Relaxed structures: amorphous Sr0.8Lu0.2O1.1 on GaN

The learned potential PET-MAD made the insulator by melting and quenching. DFT then relaxed each cell, the stacks only partly.

A periodic stack with two interfaces, and hydrogen caps where the channel is cut (Ga120H18Lu10N120O64Sr40), relaxed in r2SCAN:
372
Lattice="9.5674 5.5237 0 -9.5674 5.5237 0 0 0 51.9424" pbc="T T T"
Ga 1.591 2.76 0.319
Ga -1.6 8.282 0.259
Ga 4.788 8.273 0.338
N -0.076 1.904 0.631
N -4.691 4.625 0.625
N -1.609 4.588 0.611
N 4.777 4.579 0.602
N -6.416 7.25 0.639
N -0.038 7.252 0.625
N -3.262 7.441 0.637
N 3.112 7.431 0.626
N -1.49 10.144 0.633
N 1.592 10.112 0.635
N 1.706 4.622 0.66
N 6.333 7.232 0.672
Ga -1.598 4.603 2.55
Ga 4.783 4.6 2.539
Ga -0.028 1.84 2.597
Ga -4.77 4.629 2.594
Ga 1.612 4.626 2.607
Ga 7.987 4.623 2.591
Ga -6.364 7.341 2.596
Ga 0.008 7.342 2.59
Ga 6.389 7.335 2.614
Ga -3.214 7.371 2.592
Ga 3.158 7.363 2.594
Ga 1.594 10.126 2.56
N 0 0 3.237
N -4.784 2.762 3.237
N -1.595 2.762 3.237
N 1.595 2.762 3.237
N 4.784 2.762 3.237
N -6.378 5.524 3.237
N -3.189 5.524 3.237
N 0 5.524 3.237
N 3.189 5.524 3.237
N 6.378 5.524 3.237
N -1.595 8.286 3.237
N 1.595 8.286 3.237
Ga 0 0 5.194
Ga -4.784 2.762 5.194
Ga -1.595 2.762 5.194
Ga 1.595 2.762 5.194
Ga 4.784 2.762 5.194
Ga -6.378 5.524 5.194
Ga -3.189 5.524 5.194
Ga 0 5.524 5.194
Ga 3.189 5.524 5.194
Ga 6.378 5.524 5.194
Ga -1.595 8.286 5.194
Ga 1.595 8.286 5.194
N -3.189 1.841 5.835
N 0 1.841 5.835
N 3.189 1.841 5.835
N -7.973 4.603 5.835
N -4.784 4.603 5.835
N -1.595 4.603 5.835
N 1.595 4.603 5.835
N 4.784 4.603 5.835
N 7.973 4.603 5.835
N -3.189 7.365 5.835
N 0 7.365 5.835
N 3.189 7.365 5.835
Ga -3.189 1.841 7.792
Ga 0 1.841 7.792
Ga 3.189 1.841 7.792
Ga -7.973 4.603 7.792
Ga -4.784 4.603 7.792
Ga -1.595 4.603 7.792
Ga 1.595 4.603 7.792
Ga 4.784 4.603 7.792
Ga 7.973 4.603 7.792
Ga -3.189 7.365 7.792
Ga 0 7.365 7.792
Ga 3.189 7.365 7.792
N 0 0 8.432
N -4.784 2.762 8.432
N -1.595 2.762 8.432
N 1.595 2.762 8.432
N 4.784 2.762 8.432
N -6.378 5.524 8.432
N -3.189 5.524 8.432
N 0 5.524 8.432
N 3.189 5.524 8.432
N 6.378 5.524 8.432
N -1.595 8.286 8.432
N 1.595 8.286 8.432
Ga 0 0 10.389
Ga -4.784 2.762 10.389
Ga -1.595 2.762 10.389
Ga 1.595 2.762 10.389
Ga 4.784 2.762 10.389
Ga -6.378 5.524 10.389
Ga -3.189 5.524 10.389
Ga 0 5.524 10.389
Ga 3.189 5.524 10.389
Ga 6.378 5.524 10.389
Ga -1.595 8.286 10.389
Ga 1.595 8.286 10.389
N -3.189 1.841 11.029
N 0 1.841 11.029
N 3.189 1.841 11.029
N -7.973 4.603 11.029
N -4.784 4.603 11.029
N -1.595 4.603 11.029
N 1.595 4.603 11.029
N 4.784 4.603 11.029
N 7.973 4.603 11.029
N -3.189 7.365 11.029
N 0 7.365 11.029
N 3.189 7.365 11.029
H -3.189 1.841 12.049
H 0 1.841 12.049
H 3.189 1.841 12.049
H -7.973 4.603 12.049
H -1.595 4.603 12.049
H 4.784 4.603 12.049
H -3.189 7.365 12.049
H 0 7.365 12.049
H 3.189 7.365 12.049
H -3.189 1.841 16.009
H 0 1.841 16.009
H 3.189 1.841 16.009
H -7.973 4.603 16.009
H -1.595 4.603 16.009
H 4.784 4.603 16.009
H -3.189 7.365 16.009
H 0 7.365 16.009
H 3.189 7.365 16.009
N -3.189 1.841 17.029
N 0 1.841 17.029
N 3.189 1.841 17.029
N -7.973 4.603 17.029
N -4.784 4.603 17.029
N -1.595 4.603 17.029
N 1.595 4.603 17.029
N 4.784 4.603 17.029
N 7.973 4.603 17.029
N -3.189 7.365 17.029
N 0 7.365 17.029
N 3.189 7.365 17.029
Ga 0 0 17.669
Ga -4.784 2.762 17.669
Ga -1.595 2.762 17.669
Ga 1.595 2.762 17.669
Ga 4.784 2.762 17.669
Ga -6.378 5.524 17.669
Ga -3.189 5.524 17.669
Ga 0 5.524 17.669
Ga 3.189 5.524 17.669
Ga 6.378 5.524 17.669
Ga -1.595 8.286 17.669
Ga 1.595 8.286 17.669
N 0 0 19.626
N -4.784 2.762 19.626
N -1.595 2.762 19.626
N 1.595 2.762 19.626
N 4.784 2.762 19.626
N -6.378 5.524 19.626
N -3.189 5.524 19.626
N 0 5.524 19.626
N 3.189 5.524 19.626
N 6.378 5.524 19.626
N -1.595 8.286 19.626
N 1.595 8.286 19.626
Ga -3.189 1.841 20.266
Ga 0 1.841 20.266
Ga 3.189 1.841 20.266
Ga -7.973 4.603 20.266
Ga -4.784 4.603 20.266
Ga -1.595 4.603 20.266
Ga 1.595 4.603 20.266
Ga 4.784 4.603 20.266
Ga 7.973 4.603 20.266
Ga -3.189 7.365 20.266
Ga 0 7.365 20.266
Ga 3.189 7.365 20.266
N -3.189 1.841 22.223
N 0 1.841 22.223
N 3.189 1.841 22.223
N -7.973 4.603 22.223
N -4.784 4.603 22.223
N -1.595 4.603 22.223
N 1.595 4.603 22.223
N 4.784 4.603 22.223
N 7.973 4.603 22.223
N -3.189 7.365 22.223
N 0 7.365 22.223
N 3.189 7.365 22.223
Ga 0 0 22.863
Ga -4.784 2.762 22.863
Ga -1.595 2.762 22.863
Ga 1.595 2.762 22.863
Ga 4.784 2.762 22.863
Ga -6.378 5.524 22.863
Ga -3.189 5.524 22.863
Ga 0 5.524 22.863
Ga 3.189 5.524 22.863
Ga 6.378 5.524 22.863
Ga -1.595 8.286 22.863
Ga 1.595 8.286 22.863
N 0 0 24.82
N -4.784 2.762 24.82
N -1.595 2.762 24.82
N 1.595 2.762 24.82
N 4.784 2.762 24.82
N -6.378 5.524 24.82
N -3.189 5.524 24.82
N 0 5.524 24.82
N 3.189 5.524 24.82
N 6.378 5.524 24.82
N -1.595 8.286 24.82
N 1.595 8.286 24.82
Ga -3.208 1.866 25.434
Ga 1.618 4.622 25.424
Ga 1.589 10.098 25.445
Ga -0.004 1.846 25.485
Ga 3.174 1.861 25.471
Ga -4.758 4.613 25.459
Ga -1.593 4.591 25.488
Ga 4.767 4.583 25.469
Ga -3.191 7.373 25.495
Ga -0.015 7.358 25.529
Ga 3.184 7.369 25.494
Ga -1.559 10.123 25.461
N 1.752 4.712 27.321
N -0.007 1.876 27.433
N -1.562 4.521 27.449
N -4.702 4.722 27.415
N 8.09 4.683 27.439
N -3.202 7.416 27.423
N 3.184 7.4 27.421
N 6.251 7.395 27.375
N 1.631 10.016 27.388
N 3.079 1.874 27.459
N 4.834 4.532 27.451
N -0.095 7.305 27.521
Ga 6.42 5.538 27.73
Ga -6.394 5.512 27.817
Ga 0.086 5.369 28.007
Ga -1.679 2.661 28.123
Ga -4.885 2.89 28.125
Ga 1.492 2.944 28.062
Ga -9.372 5.587 28.124
Ga -3.043 5.619 28.14
Ga 3.335 5.606 28.151
Ga -4.825 8.192 28.177
Ga 1.555 8.168 28.182
Ga -1.677 8.364 28.197
O 0.766 3.957 29.583
O -2.084 2.082 29.812
O -5.346 3.494 29.817
O -8.55 5.728 29.798
O 3.873 5.79 29.909
O -2.506 5.873 29.885
O -5.129 7.716 29.945
O -2.131 8.955 29.894
O 1.348 7.741 29.959
Sr -0.033 2.094 31.095
Sr -3.282 3.894 31.125
Sr 6.307 5.659 31.113
Sr 0.007 9.42 31.238
Lu -6.363 5.743 31.281
Sr 0.007 5.774 31.304
Lu -3.275 7.548 31.28
Lu 3.213 7.576 31.251
Sr 3.168 3.869 31.38
O 2.193 1.736 32.228
O -4.456 5.886 32.291
O 2.45 9.504 32.265
O -1.196 3.898 32.41
O 5.145 7.432 32.444
O 5.414 3.715 32.508
O 8.382 5.78 32.525
O 2.219 6.075 32.48
O -1.347 7.555 32.462
Sr -2.138 2.194 33.828
Sr 0.891 0.634 34.118
Sr -1.923 5.69 34.142
Sr -2.025 9.306 34.196
Sr -5.403 4.038 34.334
Sr 3.914 5.715 34.301
Sr 1.186 7.734 34.409
Sr -5.153 7.563 34.721
O -3.151 3.896 35.181
O 0.076 9.7 35.22
O -6.657 5.823 35.361
O 3.319 7.648 35.437
O 0.032 5.979 35.474
O -2.822 7.502 35.558
O -0.596 2.154 35.808
O 3.524 3.91 35.83
Sr 1.143 4.127 36.647
Lu -2.143 3.247 36.878
Sr -8.228 5.57 37.116
Sr -1.134 6.986 37.156
Sr 3.549 7.688 37.794
O -1.137 4.65 38.117
O -3.42 2.292 38.203
O 2.476 5.599 38.311
Sr 3.816 3.713 38.428
O 1.954 2.136 38.541
O 1.449 9.097 38.626
Sr -1.832 2.796 39.972
Sr 1.143 5.984 40.118
Lu 0.898 10.152 40.364
Lu 1.811 2.17 40.622
O -0.151 0.992 40.885
O 3.437 3.448 41.019
O 0.685 3.98 41.389
O -7.153 5.629 41.424
O -3.176 3.12 41.928
O 2.709 6.4 41.922
O 0.258 9.189 42.021
Sr 5.06 6.67 42.524
Sr -5.047 4.721 42.622
Lu 2.485 4.436 42.741
Sr -0.875 3.121 43.033
Lu -9.003 5.729 43.065
Sr 1.544 7.859 43.53
O 1.454 2.249 43.796
O 4.458 4.608 44.175
O 8.241 6.263 44.243
O 4.246 8.115 44.324
O 1.507 5.52 44.5
O 1.52 10.146 44.53
O -4.776 6.043 44.561
O -1.429 4.357 44.949
Sr 3.557 2.43 45.189
Sr 6.672 4.611 45.435
Sr -2.983 2.68 45.646
Sr -2.758 6.158 45.779
Sr 3.492 6.194 45.778
Sr -6.078 4.394 45.896
Sr 0.434 0.761 46.055
Lu 0.355 4.607 46.079
O 5.816 6.292 47.085
O -3.529 8.258 47.061
O -0.331 2.784 47.336
O -3.801 4.387 47.325
O 2.396 4.464 47.275
O -0.536 6.157 47.282
O -7.092 6.208 47.503
O 2.697 8.405 47.706
O -0.35 10.12 47.651
Sr 4.78 4.479 48.596
Sr -1.519 8.213 48.564
Sr -4.832 6.352 48.673
Sr 1.552 6.444 48.748
Sr -1.645 4.485 48.766
Sr 7.962 6.367 48.765
Lu 1.574 10.039 48.766
Sr 1.617 2.705 48.85
Sr 4.754 8.2 48.889
O 0.519 0.546 50.113
O 4.002 2.714 50.092
O -6.152 4.777 50.105
O 6.709 4.765 50.109
O 3.616 6.112 50.088
O -2.818 6.166 50.101
O 0.798 8.407 50.117
O -2.441 2.683 50.169
O 0.374 4.758 50.16
Ga 0.096 0.072 51.835
Ga 4.655 2.763 51.804
Ga -6.361 5.388 51.829
Ga 0.043 5.37 51.848
Ga 6.41 5.371 51.816
Ga -3.108 5.625 51.824
Ga 3.278 5.601 51.812
Ga 1.459 8.311 51.839
Ga -1.744 2.758 51.864

A periodic stack with two interfaces, and hydrogen caps where the channel is cut (Ga120H18Lu10N120O64Sr40), relaxed in r2SCAN:
372
Lattice="9.5674 5.5237 0 -9.5674 5.5237 0 0 0 51.7186" pbc="T T T"
Ga 0.002 5.494 0.239
Ga -6.381 5.524 0.344
Ga 6.383 5.508 0.412
N 0.01 1.797 0.607
N -4.809 4.502 0.613
N 1.559 4.485 0.624
N -8.028 4.644 0.642
N -1.653 4.643 0.614
N -3.18 7.334 0.628
N -6.281 7.388 0.638
N 0.067 7.361 0.61
N 3.185 7.351 0.611
N -3.123 1.847 0.666
N 4.741 4.626 0.662
N -1.616 10.025 0.676
Ga 0.004 1.836 2.542
Ga 3.19 7.367 2.545
Ga -3.181 1.869 2.615
Ga 3.202 1.87 2.599
Ga -4.767 4.578 2.589
Ga -1.615 4.605 2.583
Ga 1.599 4.578 2.585
Ga 4.756 4.594 2.618
Ga -3.188 7.361 2.554
Ga 0.011 7.378 2.582
Ga -1.575 10.102 2.623
Ga 1.568 10.123 2.604
N 0 0 3.237
N -4.784 2.762 3.237
N -1.595 2.762 3.237
N 1.595 2.762 3.237
N 4.784 2.762 3.237
N -6.378 5.524 3.237
N -3.189 5.524 3.237
N 0 5.524 3.237
N 3.189 5.524 3.237
N 6.378 5.524 3.237
N -1.595 8.286 3.237
N 1.595 8.286 3.237
Ga 0 0 5.194
Ga -4.784 2.762 5.194
Ga -1.595 2.762 5.194
Ga 1.595 2.762 5.194
Ga 4.784 2.762 5.194
Ga -6.378 5.524 5.194
Ga -3.189 5.524 5.194
Ga 0 5.524 5.194
Ga 3.189 5.524 5.194
Ga 6.378 5.524 5.194
Ga -1.595 8.286 5.194
Ga 1.595 8.286 5.194
N -3.189 1.841 5.835
N 0 1.841 5.835
N 3.189 1.841 5.835
N -7.973 4.603 5.835
N -4.784 4.603 5.835
N -1.595 4.603 5.835
N 1.595 4.603 5.835
N 4.784 4.603 5.835
N 7.973 4.603 5.835
N -3.189 7.365 5.835
N 0 7.365 5.835
N 3.189 7.365 5.835
Ga -3.189 1.841 7.792
Ga 0 1.841 7.792
Ga 3.189 1.841 7.792
Ga -7.973 4.603 7.792
Ga -4.784 4.603 7.792
Ga -1.595 4.603 7.792
Ga 1.595 4.603 7.792
Ga 4.784 4.603 7.792
Ga 7.973 4.603 7.792
Ga -3.189 7.365 7.792
Ga 0 7.365 7.792
Ga 3.189 7.365 7.792
N 0 0 8.432
N -4.784 2.762 8.432
N -1.595 2.762 8.432
N 1.595 2.762 8.432
N 4.784 2.762 8.432
N -6.378 5.524 8.432
N -3.189 5.524 8.432
N 0 5.524 8.432
N 3.189 5.524 8.432
N 6.378 5.524 8.432
N -1.595 8.286 8.432
N 1.595 8.286 8.432
Ga 0 0 10.389
Ga -4.784 2.762 10.389
Ga -1.595 2.762 10.389
Ga 1.595 2.762 10.389
Ga 4.784 2.762 10.389
Ga -6.378 5.524 10.389
Ga -3.189 5.524 10.389
Ga 0 5.524 10.389
Ga 3.189 5.524 10.389
Ga 6.378 5.524 10.389
Ga -1.595 8.286 10.389
Ga 1.595 8.286 10.389
N -3.189 1.841 11.029
N 0 1.841 11.029
N 3.189 1.841 11.029
N -7.973 4.603 11.029
N -4.784 4.603 11.029
N -1.595 4.603 11.029
N 1.595 4.603 11.029
N 4.784 4.603 11.029
N 7.973 4.603 11.029
N -3.189 7.365 11.029
N 0 7.365 11.029
N 3.189 7.365 11.029
H -3.189 1.841 12.049
H 0 1.841 12.049
H 3.189 1.841 12.049
H -7.973 4.603 12.049
H -1.595 4.603 12.049
H 4.784 4.603 12.049
H -3.189 7.365 12.049
H 0 7.365 12.049
H 3.189 7.365 12.049
H -3.189 1.841 16.009
H 0 1.841 16.009
H 3.189 1.841 16.009
H -7.973 4.603 16.009
H -1.595 4.603 16.009
H 4.784 4.603 16.009
H -3.189 7.365 16.009
H 0 7.365 16.009
H 3.189 7.365 16.009
N -3.189 1.841 17.029
N 0 1.841 17.029
N 3.189 1.841 17.029
N -7.973 4.603 17.029
N -4.784 4.603 17.029
N -1.595 4.603 17.029
N 1.595 4.603 17.029
N 4.784 4.603 17.029
N 7.973 4.603 17.029
N -3.189 7.365 17.029
N 0 7.365 17.029
N 3.189 7.365 17.029
Ga 0 0 17.669
Ga -4.784 2.762 17.669
Ga -1.595 2.762 17.669
Ga 1.595 2.762 17.669
Ga 4.784 2.762 17.669
Ga -6.378 5.524 17.669
Ga -3.189 5.524 17.669
Ga 0 5.524 17.669
Ga 3.189 5.524 17.669
Ga 6.378 5.524 17.669
Ga -1.595 8.286 17.669
Ga 1.595 8.286 17.669
N 0 0 19.626
N -4.784 2.762 19.626
N -1.595 2.762 19.626
N 1.595 2.762 19.626
N 4.784 2.762 19.626
N -6.378 5.524 19.626
N -3.189 5.524 19.626
N 0 5.524 19.626
N 3.189 5.524 19.626
N 6.378 5.524 19.626
N -1.595 8.286 19.626
N 1.595 8.286 19.626
Ga -3.189 1.841 20.266
Ga 0 1.841 20.266
Ga 3.189 1.841 20.266
Ga -7.973 4.603 20.266
Ga -4.784 4.603 20.266
Ga -1.595 4.603 20.266
Ga 1.595 4.603 20.266
Ga 4.784 4.603 20.266
Ga 7.973 4.603 20.266
Ga -3.189 7.365 20.266
Ga 0 7.365 20.266
Ga 3.189 7.365 20.266
N -3.189 1.841 22.223
N 0 1.841 22.223
N 3.189 1.841 22.223
N -7.973 4.603 22.223
N -4.784 4.603 22.223
N -1.595 4.603 22.223
N 1.595 4.603 22.223
N 4.784 4.603 22.223
N 7.973 4.603 22.223
N -3.189 7.365 22.223
N 0 7.365 22.223
N 3.189 7.365 22.223
Ga 0 0 22.863
Ga -4.784 2.762 22.863
Ga -1.595 2.762 22.863
Ga 1.595 2.762 22.863
Ga 4.784 2.762 22.863
Ga -6.378 5.524 22.863
Ga -3.189 5.524 22.863
Ga 0 5.524 22.863
Ga 3.189 5.524 22.863
Ga 6.378 5.524 22.863
Ga -1.595 8.286 22.863
Ga 1.595 8.286 22.863
N 0 0 24.82
N -4.784 2.762 24.82
N -1.595 2.762 24.82
N 1.595 2.762 24.82
N 4.784 2.762 24.82
N -6.378 5.524 24.82
N -3.189 5.524 24.82
N 0 5.524 24.82
N 3.189 5.524 24.82
N 6.378 5.524 24.82
N -1.595 8.286 24.82
N 1.595 8.286 24.82
Ga -7.951 4.633 25.438
Ga -3.204 7.351 25.403
Ga -3.198 1.85 25.486
Ga -0.014 1.832 25.503
Ga 3.187 1.881 25.517
Ga -4.772 4.608 25.512
Ga -1.575 4.598 25.46
Ga 1.595 4.606 25.498
Ga 4.803 4.608 25.467
Ga 7.961 4.616 25.466
Ga 3.206 7.337 25.466
Ga -0.036 7.364 25.454
N -3.253 7.286 27.289
N -3.269 1.921 27.412
N -1.455 4.596 27.369
N 1.591 4.639 27.441
N 4.89 4.644 27.389
N 7.938 4.645 27.409
N -7.823 4.651 27.41
N -0.075 1.737 27.467
N 3.171 2.025 27.497
N -4.723 4.64 27.488
N 3.141 7.276 27.462
N -0.112 7.485 27.464
Ga 1.577 8.311 27.746
Ga -1.865 8.362 27.998
Ga -1.655 2.791 28.087
Ga 1.403 2.823 28.145
Ga 4.916 2.846 28.092
Ga 3.264 5.348 28.132
Ga -3.021 5.505 28.052
Ga 0.051 5.633 28.139
Ga 6.403 5.647 28.143
Ga -6.23 5.717 28.116
Ga 4.687 8.313 28.136
Ga 0.048 10.892 28.068
O -3.185 8.611 29.568
O -2.28 5.779 29.718
O 0.214 10.15 29.774
O -2.073 3.046 29.865
O 0.678 2.982 29.868
O 3.654 4.696 29.876
O 0.443 6.048 29.921
O -5.996 6.197 29.892
O 4.151 8.303 29.923
O 6.534 6.035 29.96
Lu -0.853 4.536 30.936
Sr -0.728 0.979 31.013
Sr -7.146 4.434 30.993
Sr -0.781 8.126 30.999
Lu -3.721 2.517 31.221
Sr 2.614 2.763 31.158
Lu 5.683 4.529 31.238
Sr -3.926 6.385 31.189
Sr 2.497 6.362 31.181
O 4.781 2.868 32.413
O 7.598 4.432 32.425
O 4.912 6.362 32.425
O -1.765 2.945 32.51
O -4.537 4.246 32.452
O -1.685 6.041 32.532
O -8.147 6.166 32.538
O 1.255 8.339 32.462
O 1.535 4.575 32.609
Sr -5.973 6.29 33.907
Sr 0.453 2.708 33.956
Lu -2.681 4.486 33.965
Lu 0.505 10.051 33.996
Sr 0.388 6.357 34.062
Sr 3.749 8.219 34.099
Sr 6.779 6.117 34.228
Sr -2.611 8.178 34.217
Sr 3.513 4.627 34.327
O -0.49 0.703 35.009
O -7.248 4.478 35.146
O -3.848 6.172 35.08
O -3.63 2.895 35.151
O -0.872 4.352 35.19
O -0.227 8.442 35.22
O 2.732 2.531 35.272
O 5.637 4.264 35.4
O 2.393 6.732 35.395
Sr -4.925 7.972 36.744
Sr 1.42 0.929 36.815
Sr -1.844 2.485 36.78
Lu 1.57 8.375 36.752
Sr -4.497 4.565 37.008
Sr -0.086 4.929 37.47
O 0.137 2.554 38.036
O -5.983 6.261 38.016
O -2.373 4.448 38.107
O 3.387 8.716 38.07
O 0.947 6.937 38.242
O 0.879 10.101 38.295
Lu -6.779 4.87 39.491
Sr 3.017 6.93 39.476
Sr -0.262 8.471 39.682
Sr -0.288 1.246 40
Sr -2.519 4.734 40.428
O -4.934 4.989 40.796
O -7.82 6.126 41.04
O 1.84 8.661 40.968
O -2.042 2.457 41.295
O -1.186 10.094 41.337
O -0.87 6.523 41.447
O 3.85 6.435 41.741
Sr 6.349 5.948 42.113
Sr -5.791 6.617 42.341
Sr -5.261 3.25 42.372
Sr 1.309 6.886 42.416
Lu 0.831 10.393 42.558
Sr -1.99 8.223 42.773
Sr -1.283 2.889 43.44
O -6.729 4.782 43.596
O -0.092 0.865 43.727
O -3.941 7.27 43.893
O 0.171 8.511 43.968
O -3.51 3.266 44.104
O 6.416 5.157 44.342
Sr -4.233 5.313 45.427
Sr 8.469 5.322 45.624
Sr 5.341 3.455 45.661
Sr 5.443 7.066 45.694
Sr 2.013 9.337 45.687
Sr -0.85 7.079 45.966
O -5.429 3.649 46.964
O -2.189 1.454 47.14
O -2.445 5.727 47.068
O 4.469 5.297 47.165
O 0.955 7.709 47.198
O -2.035 8.871 47.209
O -8.647 5.166 47.364
O -5.049 7.216 47.361
Sr -3.068 3.657 48.388
Sr 3.073 7.196 48.411
Sr -0.066 1.635 48.49
Sr 3.317 3.567 48.535
Lu -3.146 7.227 48.506
Sr -6.324 5.423 48.552
Lu 0.007 9.068 48.604
Sr 6.335 5.433 48.753
O -3.816 5.6 49.845
O 5.082 7.69 49.837
O -1.41 7.854 49.841
O 1.946 1.994 49.864
O -1.324 3.069 49.889
O 5.287 3.222 49.869
O 8.882 5.32 49.88
O 2.764 5.385 49.915
O 1.79 8.812 49.862
Ga 1.628 2.62 51.567
Ga -1.54 2.788 51.632
Ga -3.285 5.525 51.598
Ga 9.464 5.499 51.612
Ga -1.586 8.189 51.616
Ga 4.815 8.151 51.566
Ga -4.679 8.335 51.611
Ga 1.653 8.335 51.619
Ga 3.115 5.509 51.65
